Relaxed crystal structures

NaHoHf2O6 (Imm2), relaxed in r2SCAN+rVV10:
{"group": "Imm2", "cell": {"a": 5.72, "b": 7.903, "c": 5.57}, "sites": [["Na", "2a", 0, 0, 0], ["Ho", "2b", 0, 0.5, 0.0528], ["Hf", "4d", 0, 0.2471, 0.5205], ["O", "2a", 0, 0, 0.4136], ["O", "2b", 0, 0.5, 0.6571], ["O", "8e", 0.2341, 0.3167, 0.2511]]}

NaSr2IO6 (P21/c), relaxed in r2SCAN+rVV10:
{"group": "P2_1/c", "cell": {"a": 5.726, "b": 5.755, "c": 9.905, "beta": 125.26}, "sites": [["Na", "2a", 0, 0, 0], ["Sr", "4e", 0.2557, 0.0338, 0.7494], ["I", "2d", 0.5, 0, 0.5], ["O", "4e", 0.2062, 0.017, 0.2741], ["O", "4e", 0.2739, 0.6923, 0.0335], ["O", "4e", 0.3498, 0.2387, 0.0378]]}

NaGaSi2O6 (C2/c), relaxed in r2SCAN+rVV10:
{"group": "C2/c", "cell": {"a": 9.532, "b": 8.662, "c": 5.257, "beta": 107.48}, "sites": [["Na", "4e", 0, 0.1985, 0.25], ["Ga", "4e", 0, 0.5972, 0.25], ["Si", "8f", 0.2085, 0.0917, 0.7661], ["O", "8f", 0.1121, 0.4206, 0.1354], ["O", "8f", 0.1413, 0.2603, 0.693], ["O", "8f", 0.1461, 0.012, 0.9928]]}

NaScGe2O6 (C2/c), relaxed in r2SCAN+rVV10:
{"group": "C2/c", "cell": {"a": 10.176, "b": 9.075, "c": 5.547, "beta": 106.79}, "sites": [["Na", "4e", 0, 0.1935, 0.25], ["Sc", "4e", 0, 0.5988, 0.25], ["Ge", "8f", 0.2109, 0.0926, 0.7593], ["O", "8f", 0.1098, 0.417, 0.1373], ["O", "8f", 0.1387, 0.0166, 0.9866], ["O", "8f", 0.1409, 0.2651, 0.6792]]}

NaTbSi2O6 (P-1), relaxed in r2SCAN+rVV10:
{"group": "P-1", "cell": {"a": 5.458, "b": 9.316, "c": 9.657, "alpha": 117.36, "beta": 97.07, "gamma": 100.02}, "sites": [["Na", "1a", 0, 0, 0], ["Na", "2i", 0.1618, 0.6051, 0.9374], ["Tb", "1g", 0, 0.5, 0.5], ["Tb", "2i", 0.3216, 0.7762, 0.3655], ["Si", "2i", 0.1049, 0.1165, 0.3652], ["Si", "2i", 0.2294, 0.2421, 0.8761], ["Si", "2i", 0.3972, 0.3603, 0.2507], ["O", "2i", 0.0201, 0.3247, 0.8331], ["O", "2i", 0.0318, 0.7553, 0.5152], ["O", "2i", 0.1106, 0.0373, 0.7886], ["O", "2i", 0.2421, 0.2911, 0.0653], ["O", "2i", 0.2624, 0.2079, 0.2806], ["O", "2i", 0.2969, 0.0487, 0.447], ["O", "2i", 0.3029, 0.6171, 0.7304], ["O", "2i", 0.3104, 0.5263, 0.364], ["O", "2i", 0.5029, 0.2875, 0.8439]]}

NaCa2IO6 (P21/c), relaxed in r2SCAN+rVV10:
{"group": "P2_1/c", "cell": {"a": 5.488, "b": 5.765, "c": 9.503, "beta": 124.15}, "sites": [["Na", "2a", 0, 0, 0], ["Ca", "4e", 0.2262, 0.06, 0.7448], ["I", "2d", 0.5, 0, 0.5], ["O", "4e", 0.1758, 0.175, 0.4539], ["O", "4e", 0.266, 0.7315, 0.4306], ["O", "4e", 0.3897, 0.0529, 0.2772]]}

NaLa2TaO6 (P21/c), relaxed in r2SCAN+rVV10:
{"group": "P2_1/c", "cell": {"a": 5.673, "b": 5.941, "c": 9.84, "beta": 124.43}, "sites": [["Na", "2a", 0, 0, 0], ["La", "4e", 0.2309, 0.0581, 0.7463], ["Ta", "2d", 0.5, 0, 0.5], ["O", "4e", 0.1628, 0.1766, 0.449], ["O", "4e", 0.2626, 0.7208, 0.4331], ["O", "4e", 0.3842, 0.049, 0.27]]}

NaNd2OsO6 (P21/c), relaxed in r2SCAN+rVV10:
{"group": "P2_1/c", "cell": {"a": 5.494, "b": 5.917, "c": 9.557, "beta": 124.04}, "sites": [["Na", "2a", 0, 0, 0], ["Nd", "4e", 0.2263, 0.0718, 0.7474], ["Os", "2d", 0.5, 0, 0.5], ["O", "4e", 0.1556, 0.175, 0.4491], ["O", "4e", 0.2685, 0.7178, 0.4347], ["O", "4e", 0.3833, 0.0462, 0.2671]]}
